Relaxed structures: Fm-3m MnS(100) on I-42d CaGeN2(100)

3 cells of MnS(100) on 2 of CaGeN2(100), with [01-1] along [001]; the film is strained by −0.6% and −2.7% in the plane and +1.1% along its normal. The learned potential PET-MAD placed the film on the substrate, for up to three pairs of terminations. DFT then relaxed up to 6 Å on each side of the interface, with the rest of the substrate held and the rest of the film rigid, and the same atoms of each slab alone.

The interface (28 Ca, 28 Ge, 42 Mn, 56 N and 42 S atoms), relaxed in r2SCAN+rVV10:
196
Lattice="0 7.0669 0 -10.8705 0 0 0 0 50.4" pbc="T T F"
N -7.6 0.065 7.044
N -2.165 0.065 7.044
N -9.196 2.83 7.063
N -3.761 2.83 7.063
Ca -5.449 0.143 7.846
Ca -0.014 0.143 7.846
Ca -7.935 5.045 7.78
Ca -2.5 5.045 7.78
Ge -8.079 1.562 7.88
Ge -2.644 1.562 7.88
Ge -10.455 3.284 8.22
Ge -5.019 3.284 8.22
N -6.616 2.614 8.703
N -1.181 2.614 8.703
N -9.876 4.641 9.263
N -4.441 4.641 9.263
N -9.026 1.238 9.498
N -3.59 1.238 9.498
N -6.795 6.224 9.748
N -1.36 6.224 9.748
Ca -8.167 3.447 10.61
Ca -2.732 3.447 10.61
Ge -8.179 0.031 10.667
Ge -2.743 0.031 10.667
Ge -5.467 5.347 10.69
Ge -0.031 5.347 10.69
Ca -5.473 1.644 10.786
Ca -0.038 1.644 10.786
N -9.555 6.245 11.603
N -4.12 6.245 11.603
N -6.368 4.351 11.99
N -0.933 4.351 11.99
N -7.249 0.808 12.097
N -1.814 0.808 12.097
N -9.512 2.65 12.47
N -4.076 2.65 12.47
Ca -5.435 0 13.399
Ca 0 0 13.399
Ge -8.153 1.767 13.399
Ge -2.718 1.767 13.399
Ge -5.435 3.533 13.399
Ge 0 3.533 13.399
Ca -8.153 5.3 13.399
Ca -2.718 5.3 13.399
N -6.794 2.65 14.327
N -1.359 2.65 14.327
N -9.081 0.883 14.758
N -3.646 0.883 14.758
N -9.942 4.417 14.758
N -4.507 4.417 14.758
N -6.794 6.184 15.188
N -1.359 6.184 15.188
Ge -8.153 0 16.116
Ge -2.718 0 16.116
Ca -5.435 1.767 16.116
Ca 0 1.767 16.116
Ca -8.153 3.533 16.116
Ca -2.718 3.533 16.116
Ge -5.435 5.3 16.116
Ge 0 5.3 16.116
N -9.512 6.184 17.045
N -4.076 6.184 17.045
N -7.224 0.883 17.475
N -1.789 0.883 17.475
N -6.364 4.417 17.475
N -0.928 4.417 17.475
N -9.512 2.65 17.905
N -4.076 2.65 17.905
Ca -5.435 0 18.834
Ca 0 0 18.834
Ge -8.153 1.767 18.834
Ge -2.718 1.767 18.834
Ge -5.435 3.533 18.834
Ge 0 3.533 18.834
Ca -8.153 5.3 18.834
Ca -2.718 5.3 18.834
N -6.794 2.65 19.762
N -1.359 2.65 19.762
N -9.051 0.792 20.12
N -3.653 0.803 20.128
N -9.942 4.397 20.236
N -4.485 4.297 20.267
N -6.773 6.117 20.6
N -1.315 6.258 20.681
Ge -8.08 0.012 21.511
Ca 0 1.485 21.475
Ca -5.275 1.968 21.521
Ge -2.74 0.047 21.569
Ca -8.11 3.434 21.553
Ge -5.397 5.315 21.559
Ge -10.811 5.37 21.576
Ca -2.618 3.578 21.65
N -4.04 6.161 22.498
N -9.503 6.297 22.506
N -7.161 1.236 22.58
N -1.949 1.306 22.713
N -6.407 4.562 22.951
N -0.928 4.612 23.026
N -9.639 2.473 23.407
N -4.126 2.889 23.718
Ge -0.275 3.252 23.976
Ge -8.071 1.61 24.13
Ge -2.82 1.633 24.331
Ca -8.403 4.994 24.327
Ca -5.609 6.991 24.294
Ge -5.706 3.592 24.358
Ca -2.881 5.093 24.571
Ca -10.593 0.263 24.705
N -8.176 0.071 25.057
N -7.256 2.925 25.084
N -3.421 0.183 25.17
N -1.346 2.512 25.187
S -5.504 4.888 26.344
S -9.865 5 26.738
Mn -7.985 6.933 27.04
Mn -7.714 2.998 27.104
Mn -0.738 3.112 27.092
Mn -3.903 6.939 27.069
S -5.901 1.314 27.535
S -9.77 1.486 27.482
S -2.381 4.96 27.541
Mn -4.146 3.09 27.743
S -2.306 1.449 27.916
Mn -0.587 6.639 27.879
S -7.759 3.264 29.872
Mn -6.002 1.338 30.035
Mn -9.587 1.511 30.045
S -7.858 6.688 29.964
Mn -2.357 4.953 30.125
S -4.266 3.246 30.197
S -0.535 3.231 30.246
S -4.202 6.687 30.23
Mn -2.418 1.436 30.3
Mn -9.597 4.892 30.299
Mn -6.035 5.033 30.334
S -0.485 6.694 30.256
S -9.62 1.453 32.788
S -5.996 1.453 32.788
S -2.373 1.453 32.788
Mn -7.808 3.219 32.788
Mn -4.184 3.219 32.788
Mn -0.561 3.219 32.788
S -9.62 4.986 32.788
S -5.996 4.986 32.788
S -2.373 4.986 32.788
Mn -7.808 6.753 32.788
Mn -4.184 6.753 32.788
Mn -0.561 6.753 32.788
Mn -9.62 1.468 35.39
Mn -5.996 1.468 35.39
Mn -2.373 1.468 35.39
S -7.808 3.235 35.39
S -4.184 3.235 35.39
S -0.561 3.235 35.39
Mn -9.62 5.001 35.39
Mn -5.996 5.001 35.39
Mn -2.373 5.001 35.39
S -7.808 6.768 35.39
S -4.184 6.768 35.39
S -0.561 6.768 35.39
S -9.62 1.483 37.992
S -5.996 1.483 37.992
S -2.373 1.483 37.992
Mn -7.808 3.25 37.992
Mn -4.184 3.25 37.992
Mn -0.561 3.25 37.992
S -9.62 5.016 37.992
S -5.996 5.016 37.992
S -2.373 5.016 37.992
Mn -7.808 6.783 37.992
Mn -4.184 6.783 37.992
Mn -0.561 6.783 37.992
S -7.808 3.25 40.589
S -4.185 3.25 40.589
S -0.561 3.25 40.589
S -7.808 6.784 40.591
S -4.185 6.784 40.591
S -0.561 6.784 40.591
Mn -9.621 1.483 40.681
Mn -5.997 1.483 40.681
Mn -2.374 1.483 40.681
Mn -9.621 5.016 40.68
Mn -5.997 5.016 40.68
Mn -2.374 5.016 40.68
Mn -7.811 3.251 43.123
Mn -4.188 3.251 43.123
Mn -0.564 3.251 43.123
Mn -7.811 6.784 43.125
Mn -4.188 6.784 43.125
Mn -0.564 6.784 43.125
S -9.621 1.485 43.32
S -5.998 1.485 43.32
S -2.374 1.485 43.32
S -9.621 5.021 43.32
S -5.998 5.021 43.32
S -2.374 5.021 43.32

The strained slab of Fm-3m MnS(100) alone (42 Mn and 42 S atoms), relaxed in r2SCAN+rVV10:
84
Lattice="0 7.0669 0 -10.8705 0 0 0 0 30.24" pbc="T T F"
S -9.621 1.408 7.213
S -5.998 1.408 7.213
S -2.374 1.408 7.213
S -9.621 4.941 7.213
S -5.998 4.941 7.213
S -2.374 4.941 7.213
Mn -7.81 3.151 7.434
Mn -4.186 3.151 7.434
Mn -0.563 3.151 7.434
Mn -7.81 6.685 7.434
Mn -4.186 6.685 7.434
Mn -0.563 6.685 7.434
Mn -9.621 1.452 9.821
Mn -5.997 1.452 9.821
Mn -2.374 1.452 9.821
Mn -9.621 4.986 9.821
Mn -5.997 4.986 9.821
Mn -2.374 4.986 9.821
S -7.809 3.207 9.927
S -4.185 3.207 9.927
S -0.562 3.207 9.927
S -7.809 6.74 9.927
S -4.185 6.74 9.927
S -0.562 6.74 9.927
S -9.62 1.422 12.517
S -5.996 1.422 12.517
S -2.373 1.422 12.517
Mn -7.808 3.189 12.517
Mn -4.185 3.189 12.517
Mn -0.561 3.189 12.517
S -9.62 4.956 12.517
S -5.996 4.956 12.517
S -2.373 4.956 12.517
Mn -7.808 6.722 12.517
Mn -4.185 6.722 12.517
Mn -0.561 6.722 12.517
Mn -9.62 1.437 15.12
Mn -5.996 1.437 15.12
Mn -2.373 1.437 15.12
S -7.808 3.204 15.12
S -4.185 3.204 15.12
S -0.561 3.204 15.12
Mn -9.62 4.971 15.12
Mn -5.996 4.971 15.12
Mn -2.373 4.971 15.12
S -7.808 6.738 15.12
S -4.185 6.738 15.12
S -0.561 6.738 15.12
S -9.62 1.453 17.722
S -5.996 1.453 17.722
S -2.373 1.453 17.722
Mn -7.808 3.219 17.722
Mn -4.185 3.219 17.722
Mn -0.561 3.219 17.722
S -9.62 4.986 17.722
S -5.996 4.986 17.722
S -2.373 4.986 17.722
Mn -7.808 6.753 17.722
Mn -4.185 6.753 17.722
Mn -0.561 6.753 17.722
S -7.808 3.22 20.318
S -4.185 3.22 20.318
S -0.561 3.22 20.318
S -7.808 6.753 20.32
S -4.185 6.753 20.32
S -0.561 6.753 20.32
Mn -9.621 1.452 20.41
Mn -5.997 1.452 20.41
Mn -2.374 1.452 20.41
Mn -9.621 4.985 20.409
Mn -5.997 4.985 20.409
Mn -2.374 4.985 20.409
Mn -7.811 3.221 22.853
Mn -4.188 3.221 22.853
Mn -0.564 3.221 22.853
Mn -7.811 6.754 22.855
Mn -4.188 6.754 22.855
Mn -0.564 6.754 22.855
S -9.622 1.454 23.049
S -5.998 1.454 23.049
S -2.375 1.454 23.049
S -9.622 4.99 23.05
S -5.998 4.99 23.05
S -2.375 4.99 23.05

The interface (28 Ca, 28 Ge, 42 Mn, 56 N and 42 S atoms), relaxed in r2SCAN+rVV10:
196
Lattice="0 7.0669 0 -10.8705 0 0 0 0 50.4" pbc="T T F"
N -9.001 6.686 6.655
N -3.566 6.686 6.655
N -7.928 0.117 6.893
N -2.493 0.117 6.893
Ca -5.62 0.204 7.94
Ca -0.185 0.204 7.94
Ge -8.322 1.911 8.092
Ge -2.887 1.911 8.092
Ge -10.857 3.68 8.056
Ge -5.422 3.68 8.056
Ca -8.158 4.976 8.117
Ca -2.723 4.976 8.117
N -6.727 2.555 8.864
N -1.292 2.555 8.864
N -9.11 0.923 9.453
N -3.675 0.923 9.453
N -9.909 4.194 9.612
N -4.474 4.194 9.612
N -6.777 6.134 9.802
N -1.342 6.134 9.802
Ca -10.809 1.825 10.774
Ca -5.373 1.825 10.774
Ge -10.841 5.295 10.807
Ge -5.406 5.295 10.807
Ge -8.133 7.062 10.756
Ge -2.697 7.062 10.756
Ca -8.072 3.397 10.886
Ca -2.637 3.397 10.886
N -9.494 6.212 11.708
N -4.059 6.212 11.708
N -7.214 0.936 12.097
N -1.778 0.936 12.097
N -6.352 4.46 12.177
N -0.917 4.46 12.177
N -9.512 2.65 12.583
N -4.076 2.65 12.583
Ca -5.435 0 13.511
Ca 0 0 13.511
Ge -8.153 1.767 13.511
Ge -2.718 1.767 13.511
Ge -5.435 3.533 13.511
Ge 0 3.533 13.511
Ca -8.153 5.3 13.511
Ca -2.718 5.3 13.511
N -6.794 2.65 14.44
N -1.359 2.65 14.44
N -9.081 0.883 14.87
N -3.646 0.883 14.87
N -9.942 4.417 14.87
N -4.507 4.417 14.87
N -6.794 6.184 15.3
N -1.359 6.184 15.3
Ge -8.153 0 16.229
Ge -2.718 0 16.229
Ca -5.435 1.767 16.229
Ca 0 1.767 16.229
Ca -8.153 3.533 16.229
Ca -2.718 3.533 16.229
Ge -5.435 5.3 16.229
Ge 0 5.3 16.229
N -9.512 6.184 17.157
N -4.076 6.184 17.157
N -7.224 0.883 17.588
N -1.789 0.883 17.588
N -6.364 4.417 17.588
N -0.928 4.417 17.588
N -9.512 2.65 18.018
N -4.076 2.65 18.018
Ca -5.435 0 18.947
Ca 0 0 18.947
Ge -8.153 1.767 18.947
Ge -2.718 1.767 18.947
Ge -5.435 3.533 18.947
Ge 0 3.533 18.947
Ca -8.153 5.3 18.947
Ca -2.718 5.3 18.947
N -6.794 2.65 19.875
N -1.359 2.65 19.875
N -9.071 0.797 20.253
N -3.627 0.797 20.251
N -9.895 4.375 20.319
N -4.482 4.307 20.374
N -6.791 6.046 20.741
N -1.323 6.157 20.75
Ca -10.805 1.897 21.65
Ca -5.279 1.947 21.586
Ge -10.784 5.342 21.63
Ge -8.092 7.065 21.628
Ge -2.676 7.06 21.634
Ca -8.018 3.638 21.743
Ge -5.371 5.307 21.692
Ca -2.65 3.596 21.768
N -7.09 1.169 22.637
N -9.46 6.213 22.633
N -3.988 6.171 22.602
N -1.818 1.19 22.829
N -0.785 4.193 22.848
N -6.309 4.515 23.138
N -9.354 2.512 23.741
N -3.962 2.952 23.867
Ge -2.975 1.456 24.193
Ge -10.511 3.828 24.159
Ge -7.636 1.738 24.27
Ge -5.699 3.372 24.466
Ca -5.462 6.57 24.502
Ca -10.287 0.246 24.589
Ca -2.37 5.112 24.944
Ca -8.15 5.12 25.245
N -3.293 0.17 25.312
N -7.824 0.281 25.329
N -10.604 4.997 25.469
N -6.018 4.42 26.038
S -4.622 5.036 26.907
S -1.383 2.195 27.214
Mn -3.244 0.476 27.269
Mn -7.389 0.645 27.258
Mn -10.63 4.267 27.402
S -5.23 1.749 27.914
S -8.944 2.36 27.86
Mn -6.853 3.716 27.916
S -8.697 5.78 28.028
S -1.651 5.755 27.962
Mn -3.252 3.448 28.085
Mn -10.664 0.456 28.188
Mn -8.792 2.192 30.446
S -6.856 3.915 30.436
Mn -5.197 1.978 30.483
S -3.401 3.85 30.485
Mn -8.747 5.618 30.536
Mn -1.585 5.629 30.494
S -7.023 0.343 30.636
S -3.322 0.345 30.582
S -10.626 0.405 30.578
S -10.626 3.901 30.577
Mn -1.524 2.158 30.708
Mn -5.168 5.772 30.7
Mn -10.6 0.331 33.164
Mn -6.977 0.331 33.164
Mn -3.353 0.331 33.164
S -8.788 2.097 33.164
S -5.165 2.097 33.164
S -1.541 2.097 33.164
Mn -10.6 3.864 33.164
Mn -6.977 3.864 33.164
Mn -3.353 3.864 33.164
S -8.788 5.631 33.164
S -5.165 5.631 33.164
S -1.541 5.631 33.164
S -10.6 0.316 35.766
S -6.977 0.316 35.766
S -3.353 0.316 35.766
Mn -8.788 2.082 35.766
Mn -5.165 2.082 35.766
Mn -1.541 2.082 35.766
S -10.6 3.849 35.766
S -6.977 3.849 35.766
S -3.353 3.849 35.766
Mn -8.788 5.616 35.766
Mn -5.165 5.616 35.766
Mn -1.541 5.616 35.766
Mn -10.6 0.3 38.368
Mn -6.977 0.3 38.368
Mn -3.353 0.3 38.368
S -8.788 2.067 38.368
S -5.165 2.067 38.368
S -1.541 2.067 38.368
Mn -10.6 3.834 38.368
Mn -6.977 3.834 38.368
Mn -3.353 3.834 38.368
S -8.788 5.601 38.368
S -5.165 5.601 38.368
S -1.541 5.601 38.368
S -10.601 0.3 40.964
S -6.977 0.3 40.964
S -3.353 0.3 40.964
S -10.6 3.833 40.966
S -6.977 3.833 40.966
S -3.353 3.833 40.966
Mn -8.789 2.067 41.056
Mn -5.166 2.067 41.056
Mn -1.542 2.067 41.056
Mn -8.789 5.601 41.056
Mn -5.166 5.601 41.056
Mn -1.542 5.601 41.056
Mn -10.603 0.299 43.499
Mn -6.98 0.299 43.499
Mn -3.356 0.299 43.499
Mn -10.603 3.833 43.501
Mn -6.98 3.833 43.501
Mn -3.356 3.833 43.501
S -8.79 2.065 43.696
S -5.167 2.065 43.696
S -1.543 2.065 43.696
S -8.79 5.596 43.696
S -5.167 5.596 43.696
S -1.543 5.596 43.696
